Relaxed structures: Si0.125Ge0.875/Si0.9375Ge0.03125Sn0.03125 on Si0.75Ge0.25(001)

Each layer is strained to the substrate's lattice, and an alloy is one quasirandom cell.

A superlattice of the two layers (Ge42Si53Sn), relaxed in r2SCAN:
96
Lattice="7.7584 0 0 0 7.7584 0 0 0 33.5337" pbc="T T T"
Ge 0.001 3.886 0.694
Ge 3.879 3.881 0.659
Si 0.025 7.751 0.725
Ge 3.852 7.756 0.689
Si 1.925 -0.001 2.108
Ge 1.949 3.881 2.126
Ge 5.809 3.88 2.126
Ge 5.834 7.757 2.109
Ge 1.966 1.909 3.546
Ge 1.94 5.85 3.536
Ge 5.791 1.935 3.57
Ge 5.818 5.822 3.561
Ge 0.004 1.936 4.982
Si 3.873 1.932 4.983
Ge 0.005 5.822 4.999
Ge 3.874 5.826 4.994
Ge 0 0.009 6.44
Ge 3.879 0.03 6.413
Ge 3.875 3.849 6.408
Ge 0.004 3.871 6.435
Ge 1.947 0.011 7.873
Ge 5.811 0.011 7.873
Ge 1.944 3.869 7.879
Ge 5.815 3.869 7.878
Ge 1.963 1.936 9.34
Ge 5.796 1.932 9.345
Ge 1.94 5.822 9.308
Ge 5.82 5.827 9.314
Ge 0.004 1.909 10.774
Si 3.876 1.934 10.751
Ge 3.876 5.822 10.752
Ge 0.005 5.851 10.774
Si 0.025 0.007 12.207
Ge 3.851 0.028 12.181
Ge 3.878 3.85 12.16
Ge 0 3.875 12.189
Si 1.92 0.011 13.593
Ge 5.838 0.01 13.592
Ge 1.947 3.869 13.621
Ge 5.811 3.868 13.621
Ge 1.959 1.905 15.049
Ge 5.818 5.826 15.035
Ge 1.939 5.853 15.011
Ge 5.797 1.93 15.073
Ge 0.004 1.933 16.497
Si 3.873 1.926 16.479
Ge 0.004 5.825 16.481
Ge 3.873 5.831 16.472
Si 3.874 3.859 17.832
Si 3.878 0.02 17.859
Si 0.004 3.882 17.874
Si 0 7.754 17.89
Si 1.952 3.88 19.201
Si 5.806 3.88 19.2
Si 1.949 7.756 19.219
Si 5.809 7.757 19.218
Si 1.953 1.946 20.55
Si 5.805 1.943 20.555
Si 1.949 5.811 20.565
Si 5.81 5.815 20.569
Si 0.003 1.945 21.867
Si 3.875 1.945 21.926
Si 0.004 5.812 21.913
Si 3.876 5.813 21.933
Si 0.025 0.029 23.221
Si 0.001 3.849 23.244
Si 3.855 0.002 23.272
Si 3.879 3.877 23.295
Si 1.917 0.024 24.62
Ge 5.842 0.025 24.622
Si 1.916 3.857 24.62
Si 5.843 3.855 24.621
Si 1.823 5.818 25.912
Si 5.935 5.792 25.935
Si 1.937 1.943 26.021
Si 5.822 1.967 26.043
Si 0.004 1.946 27.387
Si 3.876 1.95 27.399
Si 0.005 5.813 27.378
Sn 3.874 5.81 27.392
Si 0 0.003 28.735
Si 3.88 0.118 28.846
Si 0.004 3.876 28.751
Si 3.876 3.762 28.875
Si 1.915 0.023 30.133
Si 5.845 0.023 30.134
Si 1.908 3.857 30.158
Si 5.851 3.857 30.159
Si 1.902 1.931 31.516
Si 5.857 1.927 31.522
Si 1.931 5.827 31.472
Si 5.829 5.831 31.478
Si 3.876 1.931 32.814
Si 3.876 5.827 32.807
Si 0.005 5.852 32.849
Si 0.004 1.907 32.898
